Relaxed structures: CsSnFBr2

Films of CsSnFBr2 with (010) faces were cut to different thicknesses. Each has the bulk's composition, and bare surfaces. Indices refer to the conventional cell of the ordered crystal (P21/m). The in-plane lattice was held at the bulk's, and all atoms relaxed.

CsSnFBr2 (P21/m), relaxed in PBEsol:
{"group": "P2_1/m", "cell": {"a": 8.467, "b": 4.372, "c": 8.624, "beta": 108.11}, "sites": [["Br", "2e", 0.2018, 0.25, 0.0213], ["Br", "2e", 0.4095, 0.25, 0.6641], ["Cs", "2e", 0.146, 0.75, 0.3432], ["F", "2e", 0.1069, 0.75, 0.6892], ["Sn", "2e", 0.337, 0.75, 0.865]]}

CsSnFBr2 (P21/m), relaxed in r2SCAN:
{"group": "P2_1/m", "cell": {"a": 8.605, "b": 4.429, "c": 8.76, "beta": 107.03}, "sites": [["Br", "2e", 0.1989, 0.25, 0.0167], ["Br", "2e", 0.4014, 0.25, 0.6579], ["Cs", "2e", 0.1458, 0.75, 0.3413], ["F", "2e", 0.1079, 0.75, 0.6916], ["Sn", "2e", 0.3307, 0.75, 0.8585]]}

The (010) surface of CsSnFBr2 (P21/m), 6.6 Å film, relaxed in HSE06:
15
Lattice="8.8615 0.0607 0 -2.648 8.3423 0 0 0 17.3716" pbc="T T F"
F 5.112 2.3 5.549
Br 6.034 5.726 5.767
Sn 6.736 3.216 6.312
Cs 2.615 1.106 6.391
Br 1.712 4.926 6.678
Br -0.104 1.386 8.686
Br 5.195 3.177 8.686
Sn 0.047 5.406 8.686
Cs 4.126 6.811 8.686
F 0.607 7.388 8.686
Br 1.712 4.926 10.694
Cs 2.615 1.106 10.981
Sn 6.736 3.216 11.059
Br 6.034 5.726 11.605
F 5.112 2.3 11.823

The (010) surface of CsSnFBr2 (P21/m), 6.6 Å film, relaxed in PBEsol:
15
Lattice="8.6238 -0.0004 0 -2.632 8.0477 0 0 0 17.3716" pbc="T T F"
F 4.933 2.237 5.582
Br 6.054 5.747 6.034
Cs 2.515 0.891 6.421
Sn 6.568 3.113 6.417
Br 1.638 4.559 6.662
Br -0.195 1.447 8.686
Br 4.921 3.047 8.686
Sn -0.042 4.999 8.686
Cs 3.811 6.559 8.686
F 0.538 7.011 8.686
Br 1.638 4.559 10.709
Cs 2.515 0.891 10.951
Sn 6.568 3.113 10.955
Br 6.054 5.747 11.337
F 4.933 2.237 11.789

The (010) surface of CsSnFBr2 (P21/m), 6.6 Å film, relaxed in r2SCAN:
15
Lattice="8.7501 0.0894 0 -2.5867 8.2066 0 0 0 17.3716" pbc="T T F"
F 4.964 2.413 5.539
Br 6.055 5.8 5.87
Sn 6.635 3.227 6.313
Cs 2.591 0.958 6.382
Br 1.754 4.742 6.665
Br -0.073 1.401 8.686
Br 5.101 3.131 8.686
Sn 0.09 5.206 8.686
Cs 3.989 6.795 8.686
F 0.699 7.19 8.686
Br 1.754 4.742 10.707
Cs 2.591 0.958 10.99
Sn 6.635 3.227 11.059
Br 6.055 5.8 11.502
F 4.964 2.413 11.833

The (010) surface of CsSnFBr2 (P21/m), 8.7 Å film, relaxed in HSE06:
20
Lattice="8.8615 0.0607 0 -2.648 8.3423 0 0 0 19.5573" pbc="T T F"
Br 1.404 5.018 6.117
Br -2.143 6.869 6.085
Cs 2.556 1.456 6.408
F 5.571 1.199 6.543
Sn 6.586 2.916 6.909
Sn -0.49 5.745 7.901
Cs 3.559 7.114 8.215
F 0.474 7.515 8.222
Br 8.312 1.732 8.586
Br 4.728 3.502 8.752
Br 1.485 4.901 10.805
Br -2.099 6.671 10.971
F 5.739 0.888 11.335
Cs 2.654 1.288 11.343
Sn 6.703 2.658 11.656
Sn -0.372 5.487 12.648
F 0.642 7.204 13.015
Cs 3.657 6.947 13.15
Br 4.809 3.385 13.44
Br 8.356 1.534 13.473

The (010) surface of CsSnFBr2 (P21/m), 8.7 Å film, relaxed in PBEsol:
20
Lattice="8.6238 -0.0004 0 -2.632 8.0477 0 0 0 19.5573" pbc="T T F"
Br 1.315 4.743 6.414
Br 6.378 6.509 6.351
Cs 2.522 1.272 6.462
F 5.466 1.059 6.562
Sn 6.501 2.788 6.925
Sn -0.58 5.451 8.235
Cs 3.385 6.86 8.44
F 0.344 7.277 8.506
Br -0.411 1.598 8.655
Br 4.612 3.346 8.769
Br 1.38 4.701 10.788
Br 6.402 6.45 10.902
F 5.648 0.771 11.052
Cs 2.606 1.187 11.117
Sn 6.572 2.596 11.323
Sn -0.509 5.26 12.633
F 0.525 6.988 12.996
Br 4.677 3.304 13.144
Cs 3.47 6.775 13.095
Br -0.386 1.538 13.206

The (010) surface of CsSnFBr2 (P21/m), 8.7 Å film, relaxed in r2SCAN:
20
Lattice="8.7501 0.0894 0 -2.5867 8.2066 0 0 0 19.5573" pbc="T T F"
Br 6.574 6.852 6.206
Br 1.446 5.032 6.273
Cs 2.599 1.396 6.369
F 5.582 1.114 6.615
Sn 6.592 2.852 6.889
Sn -0.513 5.654 8.032
F 0.392 7.457 8.406
Cs 3.529 7.072 8.504
Br -0.404 1.653 8.603
Br 4.717 3.459 8.72
Br 1.446 4.837 10.838
Br 6.568 6.643 10.955
Cs 2.635 1.224 11.053
F 5.772 0.839 11.151
Sn 6.677 2.642 11.525
Sn -0.429 5.444 12.668
F 0.581 7.182 12.943
Cs 3.564 6.9 13.188
Br 4.717 3.264 13.284
Br -0.41 1.444 13.351

The (010) surface of CsSnFBr2 (P21/m), 10.9 Å film, relaxed in HSE06:
25
Lattice="8.8615 0.0607 0 -2.648 8.3423 0 0 0 21.7431" pbc="T T F"
Cs 2.604 1.098 6.324
F 5.604 1.222 6.407
Br 6.714 6.63 6.44
Br 1.442 4.767 6.573
Sn 6.664 2.927 6.688
Cs 3.63 7.058 8.437
Br 8.33 1.728 8.503
Sn -0.42 5.606 8.49
F 0.444 7.473 8.512
Br 4.844 3.48 8.66
Cs 2.707 1.01 10.872
F 5.818 1.124 10.872
Sn 6.764 2.914 10.872
Br 1.552 5.076 10.872
Br 6.529 6.748 10.872
Br 4.844 3.48 13.083
Br 8.33 1.728 13.24
F 0.444 7.473 13.231
Sn -0.42 5.606 13.253
Cs 3.63 7.058 13.306
Sn 6.664 2.927 15.055
Br 1.442 4.767 15.17
F 5.604 1.222 15.336
Br 6.714 6.63 15.303
Cs 2.604 1.098 15.419

The (010) surface of CsSnFBr2 (P21/m), 10.9 Å film, relaxed in PBEsol:
25
Lattice="8.6238 -0.0004 0 -2.632 8.0477 0 0 0 21.7431" pbc="T T F"
Cs 2.574 1.06 6.419
F 5.514 1.145 6.449
Br 6.398 6.322 6.538
Br 1.309 4.519 6.66
Sn 6.598 2.855 6.8
Cs 3.408 6.81 8.497
Br -0.415 1.553 8.64
Sn -0.542 5.35 8.607
F 0.359 7.213 8.614
Br 4.677 3.344 8.711
F 5.67 0.966 10.872
Cs 2.628 1.086 10.872
Sn 6.64 2.78 10.872
Br 1.413 4.769 10.872
Br 6.298 6.456 10.872
Br 4.677 3.344 13.033
Br -0.415 1.553 13.103
Sn -0.542 5.35 13.136
F 0.359 7.213 13.129
Cs 3.408 6.81 13.246
Sn 6.598 2.855 14.943
Br 1.309 4.519 15.084
Br 6.398 6.322 15.205
Cs 2.574 1.06 15.324
F 5.514 1.145 15.294

The (010) surface of CsSnFBr2 (P21/m), 10.9 Å film, relaxed in r2SCAN:
25
Lattice="8.7501 0.0894 0 -2.5867 8.2066 0 0 0 21.7431" pbc="T T F"
Cs 2.616 1.115 6.357
F 5.607 1.148 6.494
Br 6.589 6.608 6.479
Br 1.427 4.723 6.589
Sn 6.648 2.872 6.733
Sn -0.462 5.514 8.505
Cs 3.547 6.995 8.52
Br -0.443 1.603 8.572
F 0.424 7.368 8.564
Br 4.779 3.434 8.659
Cs 2.669 1.093 10.872
F 5.786 1.101 10.872
Sn 6.732 2.903 10.872
Br 1.527 4.918 10.872
Br 6.444 6.71 10.872
Br 4.779 3.434 13.084
Br -0.443 1.603 13.171
Sn -0.462 5.514 13.238
Cs 3.547 6.995 13.223
F 0.424 7.368 13.179
Sn 6.648 2.872 15.01
F 5.607 1.148 15.249
Br 1.427 4.723 15.154
Br 6.589 6.608 15.264
Cs 2.616 1.115 15.386

The (010) surface of CsSnFBr2 (P21/m), 13.1 Å film, relaxed in HSE06:
30
Lattice="8.8615 0.0607 0 -2.648 8.3423 0 0 0 23.9288" pbc="T T F"
Br -2.155 6.787 6.076
Cs 2.587 1.352 6.163
Br 1.429 5.027 6.163
F 5.609 1.155 6.341
Sn 6.603 2.895 6.637
Sn -0.477 5.751 7.957
Cs 3.597 7.153 8.244
F 0.414 7.582 8.211
Br -0.51 1.734 8.369
Br 4.741 3.493 8.48
Cs 2.64 1.216 10.785
Br 1.489 5.145 10.8
Br 6.605 6.764 10.851
F 5.814 0.924 10.966
Sn 6.678 2.748 11.262
Sn -0.464 5.655 12.667
F 0.4 7.478 12.963
Br -0.391 1.639 13.078
Br 4.724 3.258 13.128
Cs 3.574 7.187 13.144
Br 1.472 4.91 15.449
Br 6.723 6.669 15.56
F 5.799 0.821 15.717
Cs 2.616 1.25 15.685
Sn 6.69 2.652 15.972
Sn -0.39 5.508 17.291
F 0.604 7.248 17.588
Br 4.784 3.375 17.765
Cs 3.627 7.051 17.766
Br -0.493 1.555 17.853

The (010) surface of CsSnFBr2 (P21/m), 13.1 Å film, relaxed in PBEsol:
30
Lattice="8.6238 -0.0004 0 -2.632 8.0477 0 0 0 23.9288" pbc="T T F"
Cs 2.523 1.184 6.394
Br 6.372 6.428 6.408
F 5.47 1.071 6.492
Br 1.297 4.651 6.5
Sn 6.517 2.798 6.833
Sn -0.581 5.413 8.363
Cs 3.384 6.846 8.434
F 0.329 7.265 8.513
Br -0.429 1.601 8.622
Br 4.624 3.355 8.692
Br 1.365 4.803 10.847
F 5.652 0.853 10.919
Cs 2.583 1.164 10.866
Br 6.312 6.459 10.871
Sn 6.569 2.685 11.128
Sn -0.577 5.362 12.801
F 0.34 7.195 13.01
Br -0.32 1.589 13.057
Br 4.626 3.244 13.082
Cs 3.408 6.883 13.063
Br 1.367 4.692 15.237
Br 6.421 6.446 15.307
F 5.662 0.782 15.416
Cs 2.608 1.201 15.494
Sn 6.573 2.634 15.566
Sn -0.525 5.249 17.096
Br 4.695 3.396 17.429
F 0.522 6.977 17.437
Br -0.38 1.619 17.521
Cs 3.469 6.863 17.535

The (010) surface of CsSnFBr2 (P21/m), 13.1 Å film, relaxed in r2SCAN:
30
Lattice="8.7501 0.0894 0 -2.5867 8.2066 0 0 0 23.9288" pbc="T T F"
Cs 2.589 1.277 6.217
Br 6.563 6.735 6.202
Br 1.423 4.925 6.286
F 5.582 1.064 6.455
Sn 6.586 2.809 6.696
Sn -0.506 5.605 8.086
F 0.385 7.441 8.336
Cs 3.539 7.04 8.423
Br -0.424 1.648 8.464
Br 4.713 3.432 8.53
Cs 2.635 1.199 10.767
Br 1.477 5.024 10.844
F 5.783 0.927 10.938
Br 6.483 6.705 10.86
Sn 6.662 2.751 11.219
Sn -0.499 5.545 12.71
F 0.38 7.369 12.991
Br -0.32 1.591 13.069
Br 4.686 3.272 13.085
Cs 3.528 7.097 13.162
Br 1.45 4.864 15.399
Cs 2.624 1.256 15.505
Br 6.587 6.648 15.465
F 5.778 0.855 15.592
Sn 6.67 2.691 15.843
Sn -0.423 5.487 17.233
F 0.582 7.232 17.474
Br 4.741 3.371 17.643
Br -0.399 1.561 17.727
Cs 3.574 7.019 17.712
